Relaxed structures from a DFT study of a Si vacancy near the interface of SiO2 on 4H-SiC(11-20)

They can include metastable forms and reference structures, such as a clean host or a free molecule. Learned potentials proposed many of the starting structures, and made any amorphous part.

A periodic cell (C160H8O114Si211, charge -1, net moment 1 μB), relaxed in HSE06:
493
Lattice="10.6618 10.0772 0 -10.6618 10.0772 0 0.455 0.5969 26.1351" pbc="T T T"
C 8.027 12.2 0.493
C -4.234 9.518 0.62
Si -7.917 10.225 0.633
Si 2.902 10.229 0.632
Si 7.553 10.257 0.584
C -7.849 12.145 0.606
C -2.549 12.165 0.552
C 2.848 12.158 0.596
C 4.768 7.046 0.727
C -6.126 7.099 0.667
Si -4.324 7.627 0.675
C 1.159 9.509 0.746
Si -2.521 10.269 0.732
Si 4.556 15.293 0.738
Si 1.008 2.624 0.783
C 0.939 4.526 0.794
C -4.343 4.649 0.835
Si 4.595 5.138 0.77
Si -0.731 5.354 0.81
C -0.54 7.222 0.751
C 6.288 7.225 0.789
C -9.652 9.514 0.751
Si -4.333 12.735 0.806
Si 1.04 12.698 0.778
Si 6.299 12.862 0.78
C 0.927 14.592 0.795
Si -0.75 15.41 0.82
C -0.622 17.255 0.773
Si 1.262 7.669 0.899
C -4.334 14.575 0.888
Si 1.142 17.748 0.897
Si -1.687 2.686 2.103
C 7.132 7.077 2.091
Si 0.01 0.149 2.203
C -3.37 7.116 2.223
Si -1.581 7.766 2.234
C -7.013 9.609 2.195
C -1.615 9.648 2.238
C 3.8 9.622 2.187
C 8.902 9.65 2.218
Si -5.228 10.205 2.168
Si 0.169 10.235 2.216
Si 5.64 10.281 2.196
Si -6.975 12.72 2.205
Si -1.636 12.785 2.154
Si 3.709 12.758 2.203
Si -1.705 17.87 2.185
C 0.084 2.041 2.256
C 3.684 4.526 2.272
C -1.64 4.605 2.274
Si -3.407 5.233 2.319
Si 1.923 5.155 2.301
Si -6.963 7.713 2.256
Si 3.807 7.716 2.266
C -5.214 12.079 2.289
C 0.131 12.118 2.268
C 5.464 12.176 2.296
C 3.673 14.643 2.252
C -1.643 14.671 2.294
Si 1.9 15.241 2.297
Si -3.427 15.258 2.339
C 2.05 7.028 2.386
C 1.966 17.11 2.375
Si 6.364 7.733 3.74
C -4.302 9.605 3.726
Si -7.897 10.231 3.743
Si 2.861 10.239 3.734
C -7.889 12.122 3.749
C -2.529 12.148 3.731
C 2.801 12.133 3.746
C 8.124 12.157 3.727
Si 0.988 2.664 3.785
C -4.309 4.589 3.828
C 1.016 4.552 3.822
Si -0.751 5.198 3.804
Si 4.577 5.186 3.804
C -6.049 7.101 3.774
C -0.721 7.105 3.783
C 4.618 7.083 3.811
Si -4.275 7.726 3.764
Si 1.07 7.71 3.821
C -9.675 9.605 3.751
C 1.072 9.6 3.754
C 6.364 9.612 3.81
Si -2.524 10.258 3.759
Si 8.126 10.25 3.766
Si -4.316 12.736 3.798
Si 1.019 12.749 3.797
Si 6.355 12.776 3.8
C -4.32 14.623 3.845
C 1.009 14.632 3.825
Si -0.763 15.285 3.815
Si 4.577 15.28 3.785
C -0.803 17.18 3.76
Si 0.991 17.796 3.807
Si 0.122 0.159 5.305
C 0.121 2.052 5.329
Si -1.652 2.685 5.284
C -1.642 4.576 5.335
C 3.683 4.56 5.332
Si -3.414 5.21 5.34
Si 1.912 5.193 5.342
C -3.397 7.105 5.312
C 7.252 7.091 5.289
Si -6.974 7.719 5.298
Si -1.623 7.726 5.311
Si 3.705 7.719 5.321
C -6.985 9.606 5.286
C -1.633 9.616 5.296
C 3.698 9.608 5.306
C 9.013 9.619 5.322
Si -5.205 10.232 5.28
Si 0.154 10.237 5.296
Si 5.472 10.24 5.314
C -5.207 12.122 5.326
C 0.132 12.126 5.326
C 5.464 12.138 5.331
Si -6.988 12.747 5.294
Si -1.643 12.759 5.294
Si 3.689 12.758 5.294
C -1.645 14.644 5.341
C 3.685 14.65 5.32
Si -3.419 15.275 5.345
Si 1.908 15.278 5.336
C 1.904 17.173 5.335
Si -1.646 17.808 5.307
C 1.93 7.089 5.358
C -6.079 7.098 6.835
Si -4.301 7.723 6.837
Si 6.361 7.723 6.832
C -9.642 9.611 6.85
C -4.31 9.61 6.826
C 1.025 9.61 6.849
Si -7.868 10.238 6.832
Si -2.53 10.242 6.832
Si 2.801 10.241 6.835
Si 8.128 10.244 6.846
C -7.872 12.131 6.838
C -2.537 12.134 6.838
C 2.795 12.135 6.835
C 8.124 12.14 6.84
C -0.751 17.176 6.849
Si 1.013 2.679 6.859
C -4.308 4.576 6.87
C 1.022 4.567 6.876
Si -0.75 5.203 6.86
Si 4.578 5.198 6.859
C -0.742 7.1 6.854
C 4.589 7.093 6.852
Si 1.033 7.721 6.869
C 6.353 9.61 6.858
Si -4.315 12.755 6.855
Si 1.019 12.758 6.86
Si 6.35 12.762 6.858
C -4.31 14.644 6.875
C 1.022 14.646 6.872
Si -0.752 15.281 6.86
Si 4.579 15.28 6.85
Si 1.024 17.8 6.861
C 0.125 2.061 8.406
Si -1.65 2.686 8.38
C -1.64 4.575 8.393
C 3.689 4.568 8.395
Si -3.415 5.206 8.394
Si 1.916 5.202 8.403
C -3.41 7.101 8.377
C 1.923 7.098 8.402
C 7.253 7.097 8.374
Si -6.966 7.721 8.367
Si -1.635 7.725 8.381
Si 3.698 7.721 8.377
C -6.976 9.609 8.372
C -1.647 9.614 8.376
C 3.685 9.61 8.38
C 9.015 9.615 8.387
Si -5.201 10.241 8.369
Si 0.13 10.244 8.383
Si 5.462 10.241 8.384
C -5.205 12.134 8.395
C 0.126 12.138 8.403
C 5.458 12.137 8.398
Si -6.983 12.756 8.373
Si -1.649 12.762 8.38
Si 3.682 12.759 8.372
C -1.641 14.649 8.393
C 3.691 14.648 8.389
Si -3.415 15.28 8.396
Si 1.916 15.28 8.398
C 1.92 17.176 8.393
Si -1.636 17.803 8.38
Si 0.128 20.322 8.386
Si 1.012 2.686 9.946
C -4.301 4.574 9.933
C 1.03 4.574 9.944
Si -0.744 5.206 9.918
Si 4.585 5.2 9.925
C -6.068 7.095 9.894
C -0.737 7.101 9.917
C 4.595 7.094 9.902
Si -4.294 7.725 9.907
Si 1.034 7.726 9.928
Si 6.368 7.724 9.907
C -9.647 9.619 9.928
C -4.315 9.615 9.912
C 1.013 9.619 9.927
C 6.347 9.614 9.924
Si -7.87 10.239 9.909
Si -2.539 10.244 9.909
Si 2.791 10.24 9.912
Si 8.123 10.245 9.916
C -7.876 12.131 9.902
C -2.543 12.139 9.92
C 2.786 12.132 9.901
C 8.119 12.14 9.922
Si -4.319 12.761 9.933
Si 1.013 12.763 9.944
Si 6.344 12.762 9.935
C -4.302 14.65 9.935
C 1.03 14.651 9.94
Si -0.745 15.283 9.917
Si 4.586 15.279 9.919
C -0.737 17.178 9.915
Si 1.033 17.804 9.923
C -3.379 7.104 11.437
C 7.283 7.103 11.437
Si -6.956 7.712 11.419
Si 3.707 7.711 11.426
C -6.983 9.602 11.448
C -1.654 9.621 11.446
Si -5.219 10.25 11.445
Si -6.995 12.755 11.43
Si 3.668 12.755 11.428
Si -1.609 17.811 11.45
C 0.11 2.079 11.51
Si -1.66 2.69 11.456
C -1.627 4.578 11.451
C 3.697 4.56 11.462
Si -3.404 5.207 11.459
Si 1.931 5.208 11.474
C 1.932 7.102 11.459
Si -1.609 7.734 11.451
C 3.678 9.601 11.452
C 9.008 9.621 11.451
Si 5.443 10.25 11.451
Si 0.121 10.257 11.465
C -5.218 12.142 11.477
C 5.443 12.142 11.478
C 0.11 12.156 11.507
Si -1.66 12.766 11.455
C 3.697 14.638 11.455
C -1.627 14.654 11.45
Si -3.404 15.283 11.46
Si 1.931 15.285 11.469
C 1.932 17.18 11.453
Si 0.121 20.334 11.466
C -6.009 7.036 12.89
C 4.653 7.036 12.897
Si -4.276 7.74 12.945
Si 6.386 7.74 12.946
C -7.928 12.112 12.909
C 2.733 12.111 12.906
C -4.282 4.571 13.013
C 1.082 4.622 13.047
Si -0.71 5.232 12.961
Si 4.599 5.158 13.002
C -0.705 7.114 12.995
Si 1.077 7.744 13.007
C -4.357 9.631 12.977
C 1 9.62 13.001
C 6.305 9.63 12.983
Si -7.896 10.232 12.98
Si -2.578 10.227 12.975
Si 2.766 10.232 12.982
Si 8.084 10.227 12.979
C -2.579 12.124 12.988
C 8.083 12.124 12.988
Si -4.333 12.764 13.03
Si 6.329 12.764 13.03
C -4.283 14.647 13.015
C 1.082 14.699 13.041
Si 4.599 15.236 12.995
Si -0.71 15.308 12.959
C -0.704 17.19 12.993
Si 1.077 17.822 13.002
C 1 19.698 13.001
Si 1.016 2.724 13.058
Si 1.016 12.801 13.054
Si -1.686 2.734 14.432
Si -6.8 7.686 14.386
Si 3.864 7.686 14.393
Si -7.093 12.675 14.429
Si 3.569 12.675 14.424
Si -1.684 12.811 14.431
C -1.626 4.614 14.468
Si -3.377 5.305 14.487
C -3.399 7.166 14.495
C 2.08 7.211 14.531
C 7.264 7.164 14.494
Si -1.639 7.703 14.515
C -6.947 9.527 14.475
C 3.716 9.528 14.479
C -1.674 9.559 14.456
C 8.989 9.559 14.458
Si 0.035 10.22 14.499
Si 10.697 10.22 14.5
C -1.624 14.691 14.467
Si -3.376 15.381 14.488
C 2.08 17.288 14.523
Si -1.638 17.78 14.513
C 0.058 2.041 14.588
C 3.726 4.5 14.589
Si 1.994 5.33 14.592
Si -5.218 10.226 14.563
Si 5.446 10.226 14.568
C -5.306 12.123 14.558
C 0.06 12.118 14.584
C 5.356 12.123 14.557
C 3.725 14.578 14.576
Si 1.995 15.407 14.585
H -2.167 9.936 15.358
H 8.497 9.934 15.362
H -7.784 12.163 15.628
H 2.877 12.167 15.625
O -5.9 7.276 15.723
O 4.766 7.277 15.73
O -4.232 5.014 15.847
O 0.96 5.065 15.818
O -0.962 6.925 15.839
O -7.603 9.484 15.782
O -4.462 9.477 15.817
O 0.561 9.469 15.849
O 3.059 9.488 15.786
O 6.203 9.475 15.822
O -4.228 15.088 15.85
O 0.963 15.142 15.812
O -0.958 17.004 15.836
O 0.563 19.545 15.849
Si -0.646 5.318 15.9
O -5.184 12.77 15.855
O 5.474 12.775 15.852
Si -0.642 15.397 15.896
Si 1.787 18.491 15.949
O 0.328 2.438 15.977
Si -4.367 7.833 15.964
Si 6.302 7.832 15.966
Si 1.787 8.418 15.955
O -2.203 12.424 15.956
O 8.451 12.424 15.953
O 0.337 12.518 15.97
Si -5.668 14.357 15.988
Si 4.988 14.362 15.975
Si -0.984 2.815 16.932
Si -0.97 12.896 16.927
O -1.061 4.433 17.203
O -1.055 14.514 17.201
O 1.664 17.707 17.344
O 4.382 4.599 17.434
O -3.733 7.523 17.429
O 6.952 7.513 17.422
O 1.672 7.644 17.357
O 4.355 14.686 17.409
O -0.997 2.085 18.335
O -0.965 12.171 18.333
Si 7.176 8.133 18.916
Si -3.514 8.153 18.919
Si 1.728 17.888 18.945
Si 1.717 7.848 18.956
O -2.071 8.9 18.987
O 8.609 8.897 18.985
Si -6.109 14.387 19.007
Si 4.556 14.38 18.974
O -7.364 8.079 19.216
O 3.287 8.1 19.248
O 5.859 9.044 19.155
O -4.82 9.086 19.152
O 0.606 8.969 19.33
O -6.617 12.909 19.321
O 3.952 12.943 19.3
O 6.125 14.392 19.324
O -4.557 14.476 19.419
O 0.62 18.997 19.353
O 3.78 10.485 19.618
O -6.963 10.465 19.653
O 1.415 16.56 19.824
Si -1.345 2.135 19.91
O 3.694 5.347 19.867
O 1.382 6.541 19.856
Si -6.267 9.055 19.869
Si 4.417 9.056 19.876
Si -1.337 12.239 19.901
O 3.779 15.457 19.866
Si -0.841 9.251 20.004
Si -0.827 19.302 20.017
O -3.484 7.109 20.14
O 7.23 7.089 20.137
O -2.879 12.613 20.127
O 7.769 12.552 20.162
O 1.737 2.065 20.276
Si 3.314 11.846 20.264
Si -7.342 11.862 20.281
O 1.717 12.043 20.282
O -1.005 10.781 20.456
O 9.704 10.763 20.454
Si 6.875 13.801 20.634
O -0.488 3.241 20.706
O -0.463 13.315 20.72
Si -3.773 13.828 20.68
Si 2.45 5.762 20.803
Si 2.493 15.8 20.776
Si 0.984 3.042 21.319
O -2.927 4.901 21.304
Si 1.012 13.07 21.312
O 1.717 4.474 21.419
O -0.909 8.458 21.398
O -6.077 8.669 21.422
O 4.599 8.69 21.436
O 1.798 14.477 21.365
O -2.903 14.989 21.372
O -0.926 18.505 21.409
Si -3.48 6.384 21.587
Si -3.48 16.475 21.597
O 5.781 13.388 21.722
O -6.916 11.896 21.832
O 3.739 11.881 21.815
O -4.81 13.33 21.787
O 3.031 6.66 22.025
O 3.033 16.698 22.012
O 5.647 6.375 22.115
O -4.988 6.405 22.182
Si -6.253 7.391 22.397
Si 4.429 7.4 22.399
O -2.52 7.032 22.708
Si -5.63 12.301 22.701
Si 5.017 12.345 22.67
O 0.987 2.372 22.796
Si -1.641 8.377 22.829
O 1.014 12.419 22.799
O -2.612 17.182 22.758
Si -1.676 18.5 22.839
O -4.735 11.011 23.006
O 5.964 11.102 22.983
O 8.053 9.699 23.099
O -2.641 9.594 23.155
O 8.241 12.228 23.771
O -6.279 7.91 23.919
O 4.501 7.89 23.93
Si -3.45 10.743 23.948
Si 7.299 10.903 23.88
O -0.496 8.29 23.975
O -2.566 12.102 23.969
O 4.533 13.04 24.027
O -0.577 18.371 24.015
O -0.57 3.899 24.126
O -6.098 12.981 24.072
O -0.62 13.85 24.094
Si 0.871 3.19 24.185
Si 0.863 13.221 24.192
O 2.261 4.035 24.356
O -3.059 4.614 24.444
O 2.223 14.109 24.375
O -3.083 14.622 24.497
Si -1.989 3.364 24.756
Si -2.012 13.378 24.797
Si 3.649 13.766 25.147
Si 3.652 3.655 25.156
Si -6.725 8.362 25.394
Si 4.156 8.353 25.432
Si -0.303 8.972 25.424
O -4.162 10.455 25.398
O 6.844 10.793 25.418
Si -2.905 5.824 25.532
O -3.231 7.442 25.467
O 1.048 9.919 25.533
O -6.824 9.998 25.492
O 4.037 9.989 25.517
Si -0.462 19.022 25.493
O 0.78 2.461 25.627
O 4.339 5.073 25.576
O -1.458 10.102 25.558
O 0.78 12.511 25.647
O 4.298 15.205 25.554
Si -2.923 15.813 25.618
O 0.845 20.034 25.568
O -1.301 5.705 25.724
O 7.351 7.356 25.74
O -1.309 15.701 25.727
O 2.451 17.834 25.714
O 2.669 7.744 25.79
O 8.944 9.874 25.757
H -4.643 12.891 25.774
H 5.917 13.077 25.779
H 1.922 5.517 26.058
H 1.896 15.602 26.06

A periodic cell (C160H8O114Si211, charge -2), relaxed in HSE06:
493
Lattice="10.6618 10.0772 0 -10.6618 10.0772 0 0.455 0.5969 26.1351" pbc="T T T"
C -2.556 12.177 0.547
C 8.146 12.412 0.496
C -4.251 9.502 0.615
Si -7.933 10.24 0.615
C 2.844 12.13 0.602
C -7.839 12.176 0.593
C -6.145 7.074 0.657
Si -4.337 7.589 0.658
Si 2.826 10.228 0.679
Si -2.548 10.268 0.742
Si 4.568 15.25 0.728
Si 1.007 2.632 0.795
C 0.927 4.532 0.803
C -4.362 4.587 0.836
Si -0.759 5.339 0.806
Si 4.617 5.255 0.763
C -0.577 7.219 0.766
C 4.688 7.197 0.806
C -9.669 9.517 0.764
C 1.104 9.506 0.778
Si 1.041 12.69 0.778
Si -4.33 12.812 0.774
Si 6.409 12.752 0.766
C 0.928 14.574 0.785
C -4.315 14.689 0.799
Si -0.75 15.401 0.819
C -0.604 17.228 0.791
Si 1.209 7.665 0.935
Si 1.146 17.747 0.912
C 6.079 7.975 1.207
Si -1.675 2.674 2.061
Si 0.026 0.147 2.244
C -3.395 7.093 2.22
C 7.122 7.21 2.199
Si -6.962 7.707 2.248
Si -1.612 7.752 2.245
C -7.019 9.615 2.184
C -1.646 9.644 2.249
Si -5.236 10.22 2.151
Si 0.127 10.238 2.241
C 5.509 11.972 2.229
Si 3.75 12.684 2.186
Si -6.967 12.755 2.187
Si -1.653 12.808 2.155
C 3.688 14.588 2.245
Si -1.675 17.91 2.236
C 0.111 2.042 2.271
C -1.635 4.617 2.292
C 3.694 4.571 2.255
Si -3.414 5.192 2.303
Si 1.904 5.153 2.309
Si 3.699 7.709 2.328
C 3.661 9.592 2.259
C 9.022 9.602 2.337
Si 5.497 9.983 2.265
C -5.201 12.116 2.258
C 0.115 12.125 2.268
C -1.67 14.704 2.289
Si 1.912 15.213 2.291
Si -3.451 15.371 2.284
C 1.977 7.017 2.426
C 1.976 17.093 2.379
C -4.319 9.607 3.719
Si -7.882 10.237 3.747
Si 8.151 10.236 3.739
C -7.871 12.136 3.743
C 2.8 12.122 3.749
C 8.142 12.14 3.723
C -2.535 12.155 3.731
Si 0.993 2.662 3.788
C -4.322 4.53 3.809
C 1.013 4.549 3.837
Si -0.76 5.2 3.807
Si 4.57 5.2 3.807
C -6.056 7.084 3.77
C -0.751 7.109 3.805
C 4.601 7.093 3.838
Si -4.289 7.717 3.753
Si 6.373 7.721 3.844
C -9.632 9.601 3.781
C 1.022 9.602 3.788
Si 2.8 10.237 3.785
Si -2.546 10.262 3.764
Si 1.018 12.746 3.796
Si 6.369 12.689 3.761
Si -4.314 12.765 3.779
C 1.008 14.621 3.822
C -4.317 14.66 3.809
Si -0.765 15.284 3.817
Si 4.58 15.252 3.773
C -0.783 17.156 3.793
Si 1 17.793 3.819
Si 1.024 7.711 3.854
C 6.365 9.58 3.852
Si 0.12 0.149 5.309
C 0.124 2.045 5.334
Si -1.654 2.67 5.274
C -1.648 4.566 5.339
C 3.681 4.563 5.336
Si -3.426 5.181 5.322
Si 1.905 5.191 5.347
C -3.418 7.087 5.306
Si -6.973 7.714 5.296
Si -1.649 7.721 5.32
Si 3.688 7.716 5.345
C -6.974 9.606 5.291
C -1.66 9.615 5.31
C 3.68 9.603 5.331
Si -5.205 10.237 5.277
Si 0.123 10.236 5.318
Si 5.461 10.234 5.332
C -5.202 12.133 5.315
C 0.125 12.124 5.332
C 5.459 12.123 5.325
Si 3.688 12.75 5.293
Si -6.986 12.751 5.29
Si -1.649 12.759 5.296
C -1.649 14.636 5.344
C 3.682 14.64 5.318
Si -3.42 15.272 5.342
Si 1.907 15.272 5.333
C 1.911 17.165 5.346
Si -1.639 17.81 5.323
C 1.914 7.089 5.378
C 7.259 7.078 5.358
C 9.006 9.616 5.351
C -6.084 7.092 6.837
Si -4.31 7.716 6.832
C -4.316 9.607 6.829
Si -7.869 10.234 6.829
Si -2.543 10.241 6.841
C -7.871 12.129 6.837
C -2.542 12.132 6.843
C 2.789 12.132 6.841
C 8.122 12.136 6.844
Si 4.575 15.274 6.845
Si 1.009 2.673 6.858
C -4.314 4.567 6.867
C 1.016 4.564 6.883
Si -0.759 5.197 6.858
Si 4.575 5.197 6.862
C -0.756 7.097 6.862
C 4.583 7.09 6.871
Si 1.019 7.718 6.882
Si 6.358 7.719 6.866
C -9.642 9.607 6.861
C 1.01 9.608 6.865
C 6.347 9.606 6.876
Si 2.789 10.239 6.852
Si 8.127 10.239 6.856
Si -4.319 12.754 6.852
Si 1.014 12.756 6.862
Si 6.348 12.753 6.85
C -4.314 14.64 6.874
C 1.019 14.642 6.873
Si -0.755 15.28 6.861
C -0.748 17.172 6.867
Si 1.024 17.797 6.865
C 0.121 2.058 8.411
Si -1.655 2.681 8.379
C -1.645 4.571 8.396
C 3.685 4.566 8.399
Si -3.42 5.201 8.387
Si 1.91 5.199 8.405
C -3.416 7.097 8.377
C 1.915 7.096 8.413
C 7.251 7.094 8.4
Si -6.97 7.718 8.366
Si -1.643 7.722 8.385
Si 3.691 7.719 8.389
C -6.98 9.606 8.375
C -1.654 9.611 8.384
C 3.678 9.607 8.395
C 9.012 9.612 8.404
Si -5.207 10.237 8.368
Si 0.121 10.243 8.393
Si 5.456 10.24 8.393
C -5.209 12.131 8.394
C 0.12 12.136 8.409
C 5.453 12.135 8.399
Si -6.987 12.754 8.37
Si -1.654 12.761 8.382
Si 3.678 12.757 8.372
C -1.644 14.647 8.396
C 3.687 14.645 8.389
Si -3.418 15.279 8.396
Si 1.913 15.278 8.396
C 1.919 17.173 8.399
Si -1.637 17.802 8.39
Si 0.125 20.318 8.389
Si 1.008 2.684 9.946
C -4.305 4.573 9.932
C 1.025 4.572 9.948
Si -0.749 5.204 9.917
Si 4.581 5.199 9.926
C -6.071 7.093 9.894
C -0.742 7.1 9.921
C 4.59 7.093 9.912
Si -4.298 7.723 9.904
Si 1.028 7.725 9.935
Si 6.365 7.724 9.92
C -9.65 9.617 9.935
C -4.319 9.613 9.913
C 1.007 9.618 9.938
C 6.342 9.613 9.934
Si -7.874 10.237 9.908
Si -2.544 10.243 9.912
Si 2.785 10.239 9.921
Si 8.12 10.243 9.924
C -7.879 12.13 9.904
C -2.548 12.138 9.924
C 2.781 12.131 9.905
C 8.115 12.139 9.927
Si -4.324 12.759 9.931
Si 1.008 12.763 9.946
Si 6.34 12.761 9.932
C -4.306 14.647 9.937
C 1.026 14.649 9.941
Si -0.748 15.283 9.917
Si 4.582 15.277 9.915
C -0.739 17.176 9.926
Si 1.031 17.803 9.924
C -3.38 7.103 11.435
C 7.281 7.102 11.447
Si -6.957 7.711 11.416
Si 3.702 7.711 11.431
C -6.985 9.601 11.447
Si -5.222 10.249 11.443
Si -6.999 12.755 11.428
Si 3.663 12.756 11.428
C 0.106 2.079 11.514
Si -1.664 2.689 11.456
C -1.63 4.577 11.453
C 3.693 4.56 11.464
Si -3.406 5.206 11.454
Si 1.927 5.207 11.475
C 1.928 7.102 11.466
Si -1.612 7.734 11.451
C -1.658 9.621 11.45
C 3.674 9.602 11.46
C 9.005 9.62 11.461
Si 0.116 10.257 11.471
Si 5.439 10.251 11.456
C -5.223 12.141 11.477
C 5.439 12.143 11.48
C 0.105 12.156 11.511
Si -1.664 12.767 11.455
C 3.694 14.638 11.454
C -1.631 14.654 11.453
Si -3.407 15.283 11.46
Si 1.928 15.285 11.467
C 1.931 17.179 11.453
Si -1.611 17.811 11.455
Si 0.118 20.334 11.47
C -6.006 7.035 12.885
C 4.65 7.037 12.902
Si -4.275 7.741 12.94
Si 6.383 7.742 12.949
C -7.932 12.112 12.91
C 2.728 12.113 12.909
C -4.284 4.572 13.011
Si -0.712 5.233 12.959
Si 4.596 5.159 13.001
C -0.707 7.115 12.996
Si 1.074 7.746 13.011
C -4.357 9.631 12.976
C 0.996 9.622 13.008
C 6.302 9.633 12.988
Si -7.897 10.232 12.975
Si -2.58 10.228 12.976
Si 2.761 10.234 12.986
Si 8.083 10.228 12.985
C -2.583 12.125 12.989
C 8.079 12.125 12.991
Si -4.337 12.765 13.027
Si 6.326 12.767 13.028
C -4.286 14.648 13.016
C 1.079 14.699 13.04
Si 4.598 15.237 12.988
Si -0.713 15.309 12.959
C -0.704 17.191 12.998
Si 1.076 17.822 12.996
C 0.999 19.698 13.006
Si 1.012 2.723 13.061
C 1.08 4.622 13.05
Si 1.011 12.802 13.056
Si -1.689 2.736 14.431
Si -6.794 7.686 14.377
Si 3.86 7.69 14.395
Si -7.096 12.675 14.427
Si 3.565 12.68 14.423
Si -1.689 12.813 14.431
C -1.626 4.617 14.466
Si -3.377 5.309 14.482
C -3.399 7.169 14.492
C 2.078 7.214 14.536
C 7.263 7.167 14.495
Si -1.641 7.707 14.513
C -6.943 9.528 14.464
C 3.711 9.532 14.482
C -1.676 9.562 14.459
C 8.988 9.56 14.466
Si 0.033 10.221 14.505
Si 10.698 10.217 14.508
C -1.627 14.693 14.467
Si -3.378 15.384 14.488
C 2.085 17.287 14.507
Si -1.638 17.781 14.516
C 0.054 2.04 14.595
C 3.723 4.501 14.587
Si 1.992 5.332 14.593
Si -5.218 10.228 14.557
Si 5.44 10.233 14.566
C -5.309 12.124 14.555
C 0.055 12.119 14.588
C 5.351 12.129 14.556
C 3.723 14.582 14.57
Si 1.993 15.409 14.578
H -2.171 9.936 15.362
H 8.497 9.933 15.371
H -7.785 12.167 15.629
H 2.875 12.177 15.627
O -5.897 7.282 15.719
O 4.764 7.285 15.731
O -4.231 5.019 15.842
O 0.959 5.068 15.82
O -0.961 6.933 15.837
O -7.606 9.491 15.766
O -4.462 9.482 15.814
O 3.056 9.493 15.789
O 6.198 9.487 15.82
O -4.231 15.092 15.85
O 0.962 15.143 15.806
O -0.96 17.003 15.84
Si -0.647 5.326 15.896
O 0.559 9.469 15.856
O -5.183 12.772 15.851
O 5.469 12.783 15.851
Si -0.643 15.397 15.896
Si 1.798 18.484 15.928
O 0.563 19.529 15.854
O 0.318 2.445 15.984
Si -4.364 7.839 15.962
Si 6.299 7.844 15.958
Si 1.788 8.42 15.962
O -2.212 12.429 15.954
O 8.442 12.435 15.952
O 0.328 12.518 15.976
Si -5.67 14.358 15.98
Si 4.987 14.372 15.965
Si -0.996 2.833 16.931
Si -0.982 12.898 16.929
O -1.069 4.45 17.201
O -1.055 14.516 17.202
O 1.734 17.658 17.299
O 4.374 4.599 17.423
O -3.72 7.537 17.425
O 6.955 7.539 17.409
O 1.69 7.648 17.366
O 4.354 14.713 17.395
O -1.024 2.118 18.338
O -0.996 12.17 18.332
Si 7.197 8.146 18.902
Si -3.478 8.169 18.914
Si 1.8 17.906 18.889
Si 1.77 7.847 18.966
O -2.021 8.89 18.977
O 8.659 8.857 18.978
Si -6.087 14.374 18.989
Si 4.571 14.379 18.952
O -7.289 8.086 19.164
O 3.344 8.106 19.229
O -4.765 9.127 19.152
O 5.905 9.088 19.178
O 3.987 12.925 19.238
O 0.704 19.064 19.188
O -6.647 12.919 19.311
O 6.147 14.392 19.283
O 0.654 8.958 19.358
O -4.524 14.409 19.36
O -6.926 10.47 19.648
O 3.781 10.482 19.655
O 1.456 16.613 19.805
Si -1.338 2.14 19.92
O 3.776 5.363 19.871
O 1.451 6.539 19.867
Si -6.218 9.067 19.856
Si 4.455 9.065 19.893
Si -1.337 12.225 19.908
O 3.784 15.431 19.863
Si -0.72 19.31 19.923
Si -0.803 9.242 20.011
O -3.473 7.131 20.138
O 7.195 7.05 20.069
Si 3.319 11.873 20.234
O 1.725 12.093 20.233
O -2.882 12.561 20.169
O 7.777 12.555 20.207
O 1.741 2.022 20.275
Si -7.333 11.856 20.283
O 9.733 10.751 20.397
O -0.961 10.775 20.451
Si 6.885 13.832 20.616
O -0.465 3.224 20.727
O -0.469 13.319 20.706
Si -3.771 13.807 20.662
Si 2.518 5.744 20.804
Si 2.502 15.816 20.764
Si 1.017 3.02 21.322
O -2.895 4.925 21.26
Si 1.013 13.09 21.291
O -2.897 14.975 21.325
O -0.619 18.48 21.295
O 1.774 4.444 21.375
O -0.899 8.462 21.408
O -6.051 8.672 21.408
O 1.767 14.514 21.35
O 4.619 8.683 21.451
Si -3.417 16.482 21.549
Si -3.461 6.395 21.582
O 5.753 13.511 21.701
O -6.904 11.901 21.831
O 3.726 11.976 21.785
O -4.838 13.374 21.766
O 3.108 6.615 22.037
O 3.054 16.706 21.997
O -4.968 6.416 22.175
O 5.762 6.455 22.205
Si -6.234 7.399 22.393
Si 4.471 7.406 22.44
O -2.382 17.181 22.545
O 6.05 11.136 22.648
Si 5.049 12.384 22.601
O -2.498 7.022 22.705
Si -5.638 12.354 22.712
Si -1.443 18.482 22.679
O 1.057 2.364 22.797
Si -1.644 8.378 22.837
O 8.291 9.725 22.772
O 1.023 12.411 22.764
O -4.725 11.08 23.028
O -2.678 9.573 23.145
Si 7.289 10.705 23.59
O -6.285 7.919 23.91
O -0.427 18.368 23.933
O 4.422 7.907 23.966
O -0.502 8.31 23.981
Si -3.442 10.746 23.953
O 8.068 12.039 24.012
O -2.493 12.058 23.961
O 4.604 12.922 24.043
O -0.638 3.742 24.061
O -6.121 13.078 24.054
O -0.574 13.841 24.095
Si 0.86 3.179 24.186
Si 0.902 13.193 24.177
O 2.288 14.039 24.342
O 2.224 4.09 24.356
O -3.053 4.546 24.424
O -3.038 14.555 24.436
O 6.529 9.802 24.722
Si -1.964 13.341 24.791
Si -2.013 3.261 24.851
O 7.381 7.262 25.058
Si 3.7 13.692 25.139
Si 3.627 3.739 25.158
Si -6.734 8.364 25.392
Si -0.333 8.966 25.445
O -4.168 10.472 25.398
Si -2.896 5.741 25.527
O -3.257 7.376 25.467
Si 4.075 8.401 25.464
O -6.828 10.002 25.483
O 3.952 10.036 25.54
O 4.324 15.141 25.538
Si -2.899 15.819 25.46
Si -0.439 18.928 25.469
O 0.823 2.463 25.627
O 4.315 5.167 25.588
O 1.007 9.925 25.563
O -1.489 10.097 25.565
O 0.801 12.495 25.637
O 0.706 20.088 25.635
O -1.276 5.744 25.669
Si 7.305 8.783 25.708
O 8.756 9.47 25.669
H -4.645 12.965 25.746
O -1.3 15.712 25.711
O 2.429 17.856 25.697
O 2.609 7.754 25.814
H 6.029 12.924 25.762
H 1.899 15.58 26.048
H 1.908 5.53 26.071
